Relaxed point defects in In2ZnSnN4 (Pmn21)

Each is one defect in a periodic cell, named by the atoms that it adds and removes. Nearby atoms may have rearranged, and its site needn't be the most stable one. Unless it was free, the lattice is the bulk crystal's, which may come from another functional.

Sn in place of one In atom (In15N32Sn9Zn8, charge +1), relaxed in r2SCAN:
64
Lattice="6.9153 5.9987 -5.598 6.9153 -5.9987 -5.598 -6.9153 5.9987 -5.598" pbc="T T T"
N 6.922 5.062 -14.72
In 5.189 4.015 -14
In 8.65 4.01 -13.989
N 6.909 0.94 -11.95
N 10.382 0.932 -11.925
N 3.414 0.986 -11.907
N 3.455 6.924 -11.922
N 1.716 3.989 -11.81
N 5.195 4.056 -11.829
N 8.645 4.055 -11.82
N 1.733 10.054 -11.835
Sn 1.73 1.986 -11.205
In 5.212 1.999 -11.192
In 8.643 1.982 -11.205
Zn 3.482 5.009 -11.193
Sn 6.921 5.034 -11.196
In 1.731 7.982 -11.199
Sn 0.014 11.01 -11.186
N 3.456 -0.946 -9.149
N 6.918 -0.941 -9.122
N 10.375 -0.946 -9.144
N 1.742 1.945 -9.105
N 3.457 5.048 -9.15
N -0.001 5.055 -9.122
N 6.916 5.071 -9.121
N -1.731 1.946 -9.028
N 5.191 1.946 -9.026
N 8.647 1.944 -9.033
N -1.729 7.942 -9.026
N 1.732 7.943 -9.027
In 5.184 -1.989 -8.407
In 8.65 -1.982 -8.421
Zn -0.018 0.983 -8.405
Sn 3.477 0.963 -8.4
Zn 6.926 0.988 -8.404
Sn 10.371 0.973 -8.398
In -1.735 4.014 -8.396
In 1.732 4.029 -8.397
In 5.189 4.018 -8.403
In 8.645 4.012 -8.412
Zn 0.005 6.988 -8.405
Sn 3.457 6.968 -8.4
N 6.925 0.934 -6.351
N 0.004 0.953 -6.36
N 6.966 -5.022 -6.314
N 3.453 0.954 -6.335
N 5.183 -1.942 -6.234
N 1.728 4.049 -6.234
N -1.737 4.063 -6.225
N 5.201 4.066 -6.23
In 5.169 -4 -5.597
Zn 3.452 -0.981 -5.604
Sn 6.894 -0.97 -5.588
In -1.729 1.984 -5.605
In 1.722 1.987 -5.594
In 5.196 1.987 -5.608
Zn -3.463 4.995 -5.594
Sn 0 5.024 -5.598
Zn 3.461 5.007 -5.6
N 3.459 -0.938 -3.545
N -1.727 1.938 -3.427
N 1.728 1.946 -3.422
Zn 0 0.995 -2.816
Sn 3.457 0.978 -2.818

In in place of one N atom (In17N31Sn8Zn8, charge +2), loosely relaxed in r2SCAN:
64
Lattice="6.9153 5.9987 -5.598 6.9153 -5.9987 -5.598 -6.9153 5.9987 -5.598" pbc="T T T"
N 6.914 4.848 -14.889
In 5.19 3.959 -13.957
In 8.638 3.959 -13.957
Sn 3.499 6.955 -13.941
N 3.438 0.928 -11.884
N 6.914 0.947 -11.931
N 10.391 0.928 -11.885
N 3.555 6.952 -11.86
N 1.796 9.975 -11.899
N 5.146 3.951 -11.785
N 8.682 3.951 -11.786
N 1.733 4.122 -11.769
In 1.787 2.066 -11.289
Sn 6.914 4.975 -11.282
In 5.188 1.92 -11.152
In 8.641 1.92 -11.152
Zn 3.511 5.011 -11.166
In 1.74 7.936 -11.187
Sn -0.001 5.05 -11.117
Zn -0.001 0.793 -9.581
N 6.914 5.054 -9.152
N 3.416 -0.949 -9.101
N 6.914 -0.94 -9.095
N 10.412 -0.949 -9.101
N 3.446 5.04 -9.134
N -0.001 5.058 -9.06
N -1.634 1.911 -8.955
N 1.632 1.911 -8.955
N 5.149 1.889 -8.983
N 8.679 1.889 -8.983
N -1.742 7.907 -9.023
N 1.739 7.907 -9.024
In 5.17 3.979 -8.47
In 8.658 3.978 -8.47
Zn 6.914 0.976 -8.365
In -1.736 4.043 -8.351
In 1.733 4.042 -8.351
Zn -0.001 6.995 -8.371
In 5.176 -1.907 -8.328
In 8.652 -1.906 -8.329
Sn 3.414 0.957 -8.343
Sn -3.434 6.935 -8.348
Sn 3.432 6.935 -8.348
In -0.002 1.365 -7.167
N 6.914 0.938 -6.323
N 3.358 0.953 -6.263
N 5.117 3.977 -6.301
N 6.914 -5.112 -6.158
N 5.181 -1.878 -6.171
N -1.798 4.208 -6.189
N 1.796 4.208 -6.189
Sn 6.914 4.796 -5.777
In 5.126 -3.934 -5.691
Zn 3.403 -0.988 -5.568
In 5.173 1.938 -5.589
Zn -3.537 5.053 -5.551
Sn -0.001 5.053 -5.566
Zn 3.535 5.053 -5.55
In -1.885 2.243 -5.372
In 1.882 2.242 -5.373
N 3.466 -0.958 -3.537
N -1.737 1.969 -3.271
N 1.735 1.969 -3.272
Zn -0.001 0.956 -2.779

In in place of one N atom (In17N31Sn8Zn8, charge +4), loosely relaxed in r2SCAN:
64
Lattice="6.9153 5.9987 -5.598 6.9153 -5.9987 -5.598 -6.9153 5.9987 -5.598" pbc="T T T"
N 6.915 5.036 -14.742
In 5.198 4.045 -14
In 8.632 4.045 -14
Sn 3.491 6.943 -13.964
N 1.808 3.989 -11.978
N 3.462 0.927 -11.916
N 10.369 0.927 -11.917
N 3.458 6.902 -11.904
N 5.183 4.018 -11.833
N 8.647 4.017 -11.833
N 1.727 10.063 -11.837
N 6.916 1.008 -11.587
In 1.788 8.034 -11.263
In 1.709 1.965 -11.222
Zn 3.434 4.986 -11.213
Sn 6.915 4.986 -11.199
In 5.069 2.017 -11.058
In 8.762 2.016 -11.058
In 0.001 6.091 -9.549
N 3.389 -0.934 -9.203
N 10.441 -0.934 -9.204
N 3.371 5.008 -9.152
N 6.915 5.03 -9.133
N -1.71 1.926 -9.04
N 1.709 1.925 -9.041
N -1.618 7.845 -9.01
N 1.617 7.845 -9.012
N 6.916 -1.011 -8.902
N 5.152 1.942 -8.913
N 8.678 1.943 -8.912
In 4.993 -2.136 -8.587
In 8.839 -2.137 -8.588
Zn 6.915 1.101 -8.57
Zn 0 0.946 -8.427
Sn 3.423 0.943 -8.364
In 5.169 4.043 -8.396
In 8.661 4.044 -8.396
Sn -3.417 6.917 -8.374
Sn 3.417 6.918 -8.375
In -1.751 3.913 -8.305
In 1.75 3.912 -8.305
Zn 0 7.786 -7.731
Sn 6.913 -1.119 -6.615
N 6.915 -5.065 -6.366
N 5.106 -2.011 -6.38
N 0 0.883 -6.394
N 3.458 0.902 -6.305
N 5.189 4.063 -6.239
N -1.706 4.035 -6.136
N 1.706 4.034 -6.137
N 6.916 0.847 -6.043
In 5.127 2.035 -5.664
In 5.205 -4.033 -5.623
Zn 3.48 -1.013 -5.615
In -1.697 1.896 -5.621
In 1.698 1.896 -5.621
Zn -3.485 5.023 -5.633
Zn 3.486 5.022 -5.633
Sn 6.915 5.027 -5.608
Sn 0.001 5.019 -5.49
N 3.543 -0.99 -3.553
N -1.766 1.82 -3.47
N 1.765 1.819 -3.47
Zn 0 0.944 -2.799

In in place of one N atom (In17N31Sn8Zn8, charge -2), loosely relaxed in r2SCAN:
64
Lattice="6.9153 5.9987 -5.598 6.9153 -5.9987 -5.598 -6.9153 5.9987 -5.598" pbc="T T T"
N 6.914 4.952 -14.861
In 5.221 4.011 -13.913
In 8.607 4.012 -13.912
Sn 3.509 6.984 -13.934
N 3.471 0.898 -11.929
N 6.915 0.908 -11.921
N 10.358 0.898 -11.925
N 3.35 6.938 -11.869
N 1.774 10.023 -11.867
N 1.719 4.145 -11.844
N 5.136 3.913 -11.743
N 8.691 3.914 -11.742
In 1.825 2.081 -11.378
Zn 3.479 5.015 -11.182
In 1.677 7.993 -11.159
In 5.186 1.884 -11.141
In 8.643 1.886 -11.14
Sn 6.912 4.934 -11.122
Sn -0.001 5.044 -11.14
Zn 0.011 0.985 -9.38
N -1.799 1.989 -9.202
N 1.809 1.996 -9.218
N 3.398 -0.934 -9.095
N 6.913 -0.933 -9.124
N 10.43 -0.934 -9.095
N -0.001 5.044 -9.072
N 3.427 5.036 -9.142
N 5.178 1.884 -8.983
N 8.652 1.885 -8.982
N 6.913 5.019 -9.008
N -1.705 7.945 -9
N 1.702 7.946 -8.999
In 5.164 -1.91 -8.386
In 8.662 -1.91 -8.391
Zn 6.915 0.976 -8.356
In 5.137 3.965 -8.429
In 8.691 3.965 -8.429
Sn -3.402 6.935 -8.375
Sn 3.397 6.935 -8.37
Zn -0.001 6.971 -8.357
Sn 3.405 0.986 -8.341
In -1.727 3.97 -8.34
In 1.724 3.968 -8.341
In -0.008 1.143 -6.935
N 3.562 0.939 -6.275
N 6.914 0.943 -6.319
N 5.139 4.025 -6.269
N 6.915 -5.047 -6.182
N 5.193 -1.857 -6.241
N -1.826 4.185 -6.175
N 1.824 4.184 -6.174
In 5.089 -3.921 -5.769
Sn 6.914 4.912 -5.736
Zn 3.432 -0.984 -5.587
In 5.235 1.994 -5.563
Sn -0.002 4.984 -5.594
Zn -3.528 5.05 -5.538
Zn 3.526 5.049 -5.536
In -1.891 2.092 -5.438
In 1.887 2.091 -5.447
N 3.486 -0.963 -3.547
N -1.773 1.969 -3.262
N 1.767 1.968 -3.269
Zn -0.003 0.984 -2.781

In in place of one N atom (In17N31Sn8Zn8, charge +3, atomic moments summing to 0.7 μB), relaxed in r2SCAN:
64
Lattice="6.9153 5.9987 -5.598 6.9153 -5.9987 -5.598 -6.9153 5.9987 -5.598" pbc="T T T"
N 6.914 4.891 -14.849
In 5.186 3.969 -13.971
In 8.642 3.969 -13.971
Sn 3.485 6.954 -13.959
N 3.471 0.919 -11.874
N 6.915 0.945 -11.932
N 10.358 0.919 -11.875
N 3.515 6.936 -11.879
N 1.794 9.977 -11.869
N 5.175 4.009 -11.796
N 8.655 4.009 -11.796
N 1.738 4.105 -11.769
In 1.801 2.052 -11.298
In 5.204 1.952 -11.157
In 8.625 1.951 -11.157
Zn 3.499 5.011 -11.167
Sn 6.915 4.991 -11.195
In 1.716 7.928 -11.184
Sn -0.001 5.035 -11.129
Zn -0.001 0.819 -9.617
N 3.429 -0.953 -9.11
N 10.399 -0.953 -9.11
N 6.914 -0.94 -9.095
N 3.455 5.044 -9.135
N -0.001 5.064 -9.07
N 6.914 5.052 -9.101
N -1.634 1.912 -8.952
N 1.632 1.913 -8.952
N 5.154 1.906 -8.995
N 8.673 1.905 -8.995
N -1.738 7.915 -9.019
N 1.735 7.916 -9.019
Sn 3.427 0.956 -8.361
Zn 6.913 0.982 -8.376
In 5.161 3.978 -8.435
In 8.667 3.978 -8.435
In -1.74 4.051 -8.381
In 1.737 4.051 -8.381
Zn -0.001 6.997 -8.373
In 5.181 -1.912 -8.329
In 8.647 -1.912 -8.328
Sn -3.422 6.933 -8.339
Sn 3.419 6.933 -8.34
In -0.002 1.465 -7.232
N 3.398 0.937 -6.282
N 6.914 0.922 -6.338
N 5.12 3.978 -6.271
N 6.914 -5.112 -6.163
N 5.176 -1.894 -6.172
N -1.759 4.133 -6.203
N 1.757 4.134 -6.203
Sn 6.914 4.802 -5.752
In 5.112 -3.948 -5.7
Zn 3.416 -0.987 -5.57
In 5.197 1.929 -5.586
Zn -3.51 5.032 -5.552
Zn 3.509 5.032 -5.552
Sn -0.001 5.05 -5.559
In -1.97 2.2 -5.357
In 1.968 2.2 -5.357
N 3.457 -0.954 -3.538
N -1.739 1.958 -3.273
N 1.737 1.958 -3.272
Zn -0.001 0.961 -2.758

In in place of one Zn atom (In17N32Sn8Zn7, charge +1), loosely relaxed in r2SCAN:
64
Lattice="6.9153 5.9987 -5.598 6.9153 -5.9987 -5.598 -6.9153 5.9987 -5.598" pbc="T T T"
N 6.916 4.985 -14.745
In 5.161 3.976 -13.992
In 8.672 3.976 -13.992
N 6.917 0.942 -11.957
N 3.467 0.932 -11.924
N 10.367 0.932 -11.924
N 3.468 6.94 -11.923
N 1.734 4.07 -11.832
N 5.193 4.056 -11.825
N 8.641 4.056 -11.825
N 1.738 10.045 -11.829
In 1.75 2.004 -11.246
In 5.197 1.979 -11.205
In 8.637 1.979 -11.205
Zn 3.466 5.013 -11.203
Sn 6.917 5 -11.16
In 1.724 7.976 -11.201
N 3.472 5.058 -9.157
N 3.45 -0.941 -9.148
N 6.916 -0.931 -9.128
N 10.383 -0.941 -9.147
N -1.786 1.982 -9.058
N 1.788 1.981 -9.058
N 0.001 5.05 -9.126
N 6.916 5.061 -9.098
N 5.199 1.944 -9.035
N 8.633 1.944 -9.035
N -1.73 7.926 -9.032
N 1.733 7.926 -9.032
In 5.19 -1.971 -8.403
In 8.642 -1.971 -8.403
In 0.001 0.994 -8.414
Sn 3.497 0.969 -8.393
Zn 6.917 0.992 -8.402
Sn 10.336 0.97 -8.393
In 5.181 4.006 -8.401
In 8.653 4.006 -8.401
In -1.748 4.055 -8.395
In 1.75 4.054 -8.394
Zn 0.002 6.983 -8.405
Sn 3.461 6.966 -8.396
N 6.917 0.943 -6.354
N 6.917 -5.052 -6.312
N 0.002 0.95 -6.272
N 3.451 0.942 -6.325
N 5.184 -1.929 -6.234
N 5.181 4.045 -6.231
N -1.726 4.055 -6.228
N 1.73 4.055 -6.228
In 5.168 -3.995 -5.648
Zn 3.453 -0.985 -5.606
Sn 6.917 -0.97 -5.601
In -1.751 2.006 -5.562
In 1.754 2.006 -5.562
In 5.195 1.976 -5.603
Zn -3.46 5.011 -5.6
Sn 0.002 5.03 -5.598
Zn 3.464 5.011 -5.6
Sn 6.917 5.002 -5.636
N 3.445 -0.94 -3.56
N -1.726 1.951 -3.403
N 1.728 1.951 -3.403
Zn 0.001 0.992 -2.786
Sn 3.457 0.967 -2.797

In in place of one Sn atom (In17N32Sn7Zn8, charge -1), relaxed in r2SCAN:
64
Lattice="6.9153 5.9987 -5.598 6.9153 -5.9987 -5.598 -6.9153 5.9987 -5.598" pbc="T T T"
N 6.917 5.055 -14.722
In 5.179 4.015 -14
In 8.655 4.016 -13.999
Sn 3.459 6.969 -13.992
N 3.466 0.925 -11.924
N 10.369 0.926 -11.924
N 6.918 0.956 -11.931
N 3.46 6.938 -11.919
N 1.793 4.023 -11.841
N 5.198 4.059 -11.829
N 8.637 4.06 -11.829
N 1.738 10.061 -11.82
In 1.733 1.994 -11.207
In 5.184 1.99 -11.206
In 8.65 1.99 -11.206
In 0.003 5.031 -11.195
Zn 3.451 4.996 -11.207
Sn 6.917 5.025 -11.192
In 1.712 7.976 -11.202
N 3.463 -0.943 -9.151
N 10.371 -0.943 -9.151
N 6.917 -0.94 -9.133
N 3.463 5.052 -9.148
N 6.917 5.053 -9.119
N -1.728 1.936 -9.026
N 1.732 1.936 -9.027
N 5.178 1.948 -9.038
N 8.657 1.948 -9.038
N 0.001 5.069 -9.048
N -1.732 7.946 -9.024
N 1.736 7.946 -9.024
In 5.189 -1.987 -8.383
In 8.645 -1.987 -8.383
Zn 0.002 0.989 -8.404
Sn 3.46 0.971 -8.394
Zn 6.919 0.991 -8.397
In -1.718 4.016 -8.408
In 1.722 4.016 -8.409
In 5.182 4.01 -8.393
In 8.652 4.01 -8.392
Sn -3.457 6.968 -8.397
Zn 0.002 6.975 -8.392
Sn 3.461 6.969 -8.397
N 6.918 1.009 -6.384
N 6.918 -5.058 -6.345
N 0.002 0.942 -6.349
N 3.46 0.939 -6.321
N 5.127 -1.976 -6.244
N -1.729 4.047 -6.223
N 1.733 4.047 -6.223
N 5.182 4.063 -6.223
In 5.187 -4.005 -5.609
Zn 3.47 -1.002 -5.609
In -1.726 1.983 -5.602
In 1.73 1.983 -5.603
In 5.208 1.977 -5.605
Zn -3.448 5.007 -5.6
Sn 0.002 5.026 -5.61
Zn 3.453 5.007 -5.6
Sn 6.917 5.024 -5.6
N 3.456 -0.947 -3.549
N -1.725 1.936 -3.435
N 1.729 1.936 -3.435
Zn 0.002 0.987 -2.798
